Relaxed surfaces of BiScMg2Mo6O24 (P21)

Miller indices refer to the conventional cell with roughly a = 9.3 Å, b = 9.6 Å, c = 13.1 Å, beta = 90.8°. A slab's termination, or an adsorbate's site, needn't be the most stable one. Unless it was free, the lattice is the bulk crystal's, which may come from another functional.

A (001) slab with H added as an adsorbate (2 Bi, 1 H, 4 Mg, 12 Mo, 48 O and 2 Sc atoms, net moment 0.9 μB), relaxed in r2SCAN with the first 20 atoms held:
69
Lattice="9.2892 0 0 0 9.5773 0 0 0 27.9155" pbc="T T F"
O 5.555 4.555 6.049
O 8.999 9.236 6.755
O 5.355 2.023 7.17
O 6.203 8.864 7.159
Mo 5.851 3.669 7.447
O 8.076 6.552 7.357
Mo 7.832 8.356 7.623
O 7.59 3.748 7.881
Mg 4.724 0.283 7.958
Sc 9.118 5.091 8.125
O 1.553 6.344 8.113
O 1.278 3.559 8.306
O 2.975 1.27 8.485
O 3.76 8.136 8.46
O 4.783 4.363 8.833
Mo 2.513 7.245 9.274
Mo 1.958 2.348 9.385
O 8.047 8.678 9.352
O 5.487 0.733 9.814
O 8.878 5.381 10.103
O 0.663 1.465 10.115
O 1.5 8.337 10.14
O 3.169 6.108 10.584
O 2.974 3.12 10.747
Bi 4.5 4.559 10.861
Mg 9.148 9.279 10.891
O 6.081 5.938 10.988
Mo 5.943 1.24 11.389
O 5.855 3.069 11.461
Mo 7.867 5.962 11.46
O 7.573 0.787 11.708
O 8.362 7.558 11.88
O 4.836 0.42 12.535
O 0.918 0.107 12.616
O 8.11 4.953 12.837
O 4.126 4.836 12.921
O 0.499 2.717 13.582
O 3.179 7.582 13.725
O 1.412 5.397 13.851
Mo 1.045 1.134 13.995
Mo 3.067 5.823 14.031
O 2.768 1.147 14.583
Mg 9.056 4.414 14.602
Bi 4.429 9.264 14.551
O 6.019 7.713 14.815
O 5.84 1.155 15.236
O 0.01 0.467 15.31
O 7.34 3.54 15.259
O 8.311 6.133 15.542
O 3.538 5.511 15.675
O 0.762 3.646 16.21
Mo 6.987 7.036 16.199
Mo 6.511 2.442 16.302
O 3.93 8.879 16.74
Sc 9.069 0.216 17.247
O 5.258 3.292 17.16
O 5.96 6.016 17.171
O 7.618 8.345 17.231
O 7.659 1.691 17.44
Mg 4.229 4.999 17.506
O 1.238 8.215 17.459
Mo 1.156 3.289 17.893
Mo 2.89 8.278 18.036
O 1.129 1.429 18.159
O 2.759 3.931 18.259
O 3.462 6.71 18.473
O 0.023 4.047 18.902
H 2.327 0.642 19.225
O 2.918 9.452 19.454

A (001) slab with H added as an adsorbate (2 Bi, 1 H, 4 Mg, 12 Mo, 48 O and 2 Sc atoms, net moment 1 μB), relaxed in r2SCAN with the first 20 atoms held:
69
Lattice="9.2892 0 0 0 9.5773 0 0 0 27.9155" pbc="T T F"
O 5.555 4.555 6.049
O 8.999 9.236 6.755
O 5.355 2.023 7.17
O 6.203 8.864 7.159
Mo 5.851 3.669 7.447
O 8.076 6.552 7.357
Mo 7.832 8.356 7.623
O 7.59 3.748 7.881
Mg 4.724 0.283 7.958
Sc 9.118 5.091 8.125
O 1.553 6.344 8.113
O 1.278 3.559 8.306
O 2.975 1.27 8.485
O 3.76 8.136 8.46
O 4.783 4.363 8.833
Mo 2.513 7.245 9.274
Mo 1.958 2.348 9.385
O 8.047 8.678 9.352
O 5.487 0.733 9.814
O 8.878 5.381 10.103
O 0.664 1.466 10.117
O 1.5 8.342 10.133
O 3.174 6.115 10.589
O 2.98 3.121 10.745
Bi 4.503 4.566 10.853
Mg 9.149 9.277 10.884
O 6.08 5.955 10.992
Mo 5.964 1.266 11.378
O 5.894 3.097 11.419
Mo 7.865 5.963 11.457
O 7.591 0.797 11.697
O 8.372 7.553 11.882
O 0.942 0.083 12.606
O 4.861 0.513 12.567
O 8.109 4.941 12.826
O 4.142 4.821 12.917
O 0.509 2.665 13.646
O 3.213 7.547 13.793
O 1.433 5.35 13.861
Mo 1.069 1.072 14.01
Mo 3.088 5.781 14.051
O 2.779 1.084 14.619
Mg 9.04 4.39 14.563
Bi 4.474 9.227 14.579
O 6.056 7.657 14.748
O 0.032 0.38 15.312
O 7.317 3.522 15.253
O 5.889 1.084 15.407
O 8.361 6.121 15.52
O 3.56 5.398 15.679
Mo 7.004 6.998 16.143
O 0.714 3.659 16.25
Mo 6.588 2.423 16.373
O 4.031 8.739 16.644
O 6.003 5.953 17.103
Sc 9.079 0.071 17.236
O 7.58 8.327 17.196
O 5.355 3.266 17.276
O 7.864 1.753 17.443
Mg 4.273 4.975 17.529
O 1.262 8.25 17.503
Mo 1.105 3.349 17.923
Mo 2.984 8.205 18.012
O 2.728 3.907 18.228
O 1.132 1.409 18.288
O 3.516 6.609 18.498
H 1.914 1.015 18.751
O 0.04 4.199 18.921
O 3.114 9.364 19.274

A (001) slab with H added as an adsorbate (2 Bi, 1 H, 4 Mg, 12 Mo, 48 O and 2 Sc atoms, net moment 1 μB), relaxed in r2SCAN with the first 20 atoms held:
69
Lattice="9.2892 0 0 0 9.5773 0 0 0 27.9155" pbc="T T F"
O 5.555 4.555 6.049
O 8.999 9.236 6.755
O 5.355 2.023 7.17
O 6.203 8.864 7.159
Mo 5.851 3.669 7.447
O 8.076 6.552 7.357
Mo 7.832 8.356 7.623
O 7.59 3.748 7.881
Mg 4.724 0.283 7.958
Sc 9.118 5.091 8.125
O 1.553 6.344 8.113
O 1.278 3.559 8.306
O 2.975 1.27 8.485
O 3.76 8.136 8.46
O 4.783 4.363 8.833
Mo 2.513 7.245 9.274
Mo 1.958 2.348 9.385
O 8.047 8.678 9.352
O 5.487 0.733 9.814
O 8.878 5.381 10.103
O 0.66 1.468 10.111
O 1.499 8.337 10.14
O 3.172 6.108 10.582
O 2.97 3.126 10.75
Bi 4.504 4.559 10.853
Mg 9.146 9.285 10.884
O 6.088 5.944 10.968
Mo 5.942 1.239 11.395
O 5.856 3.072 11.454
Mo 7.864 5.964 11.454
O 7.577 0.791 11.707
O 8.366 7.556 11.881
O 0.935 0.128 12.593
O 4.863 0.447 12.58
O 8.098 4.94 12.827
O 4.17 4.872 12.907
O 0.455 2.664 13.772
O 1.452 5.343 13.85
O 3.187 7.567 13.867
Mo 1.064 1.065 14.033
Mo 3.101 5.792 14.057
O 2.785 1.145 14.585
Mg 9.041 4.447 14.565
Bi 4.455 9.264 14.658
O 6.022 7.673 14.813
O 0.096 0.276 15.331
O 5.938 1.129 15.364
O 7.374 3.559 15.356
O 8.395 6.192 15.484
O 3.596 5.355 15.663
Mo 7.041 7.035 16.165
O 0.727 3.889 16.34
Mo 6.606 2.422 16.407
O 3.959 8.949 16.742
O 6.095 5.945 17.142
O 7.618 8.365 17.205
Sc 9.174 0.096 17.28
O 5.361 3.256 17.304
O 7.841 1.744 17.523
Mg 4.335 5.007 17.497
O 1.313 1.543 17.826
Mo 1.215 3.304 17.89
O 1.256 8.328 17.864
Mo 3.044 8.264 18.165
O 2.778 3.94 18.254
O 3.575 6.609 18.408
H 8.42 3.528 19.199
O 0.037 3.862 19.228
O 3.424 9.153 19.549

A (001) slab (2 Bi, 4 Mg, 12 Mo, 48 O and 2 Sc atoms), relaxed in r2SCAN with the first 20 atoms held:
68
Lattice="9.2892 0 0 0 9.5773 0 0 0 27.9155" pbc="T T F"
O 5.555 4.555 6.049
O 8.999 9.236 6.755
O 5.355 2.023 7.17
O 6.203 8.864 7.159
Mo 5.851 3.669 7.447
O 8.076 6.552 7.357
Mo 7.832 8.356 7.623
O 7.59 3.748 7.881
Mg 4.724 0.283 7.958
Sc 9.118 5.091 8.125
O 1.553 6.344 8.113
O 1.278 3.559 8.306
O 2.975 1.27 8.485
O 3.76 8.136 8.46
O 4.783 4.363 8.833
Mo 2.513 7.245 9.274
Mo 1.958 2.348 9.385
O 8.047 8.678 9.352
O 5.487 0.733 9.814
O 8.878 5.381 10.103
O 0.665 1.462 10.112
O 1.502 8.335 10.148
O 3.172 6.108 10.581
O 2.955 3.129 10.76
Bi 4.493 4.55 10.86
Mg 9.141 9.273 10.891
O 6.09 5.904 10.951
Mo 5.899 1.175 11.42
Mo 7.865 5.956 11.451
O 5.743 2.99 11.558
O 7.545 0.785 11.704
O 8.351 7.551 11.889
O 4.817 0.196 12.505
O 0.89 0.12 12.617
O 8.115 4.909 12.796
O 4.189 4.984 12.907
O 0.661 2.765 13.514
O 1.461 5.576 13.705
O 3.265 7.78 13.855
Mo 1.143 1.17 13.958
Mo 3.107 5.965 13.992
O 2.918 1.115 14.461
Mg 9.157 4.482 14.516
O 6.053 7.917 14.648
Bi 4.515 9.339 14.551
O 5.839 1.317 14.831
O 0.128 0.605 15.309
O 7.51 3.543 15.266
O 8.345 6.25 15.295
O 3.514 5.524 15.6
O 0.968 3.878 16.048
Mo 7.052 7.135 16.023
Mo 6.495 2.455 16.138
O 4.226 9.153 16.578
O 5.246 3.349 16.946
O 6.033 6.059 16.923
O 7.731 8.346 17.103
Sc 9.178 0.305 17.285
O 7.452 1.556 17.302
Mg 4.283 5.074 17.453
O 1.419 8.542 17.533
Mo 1.174 3.57 17.781
Mo 3.158 8.46 17.964
O 0.924 1.77 18.06
O 2.802 4.077 18.25
O 3.654 6.813 18.244
O 0.006 4.462 18.633
O 3.454 9.345 19.362
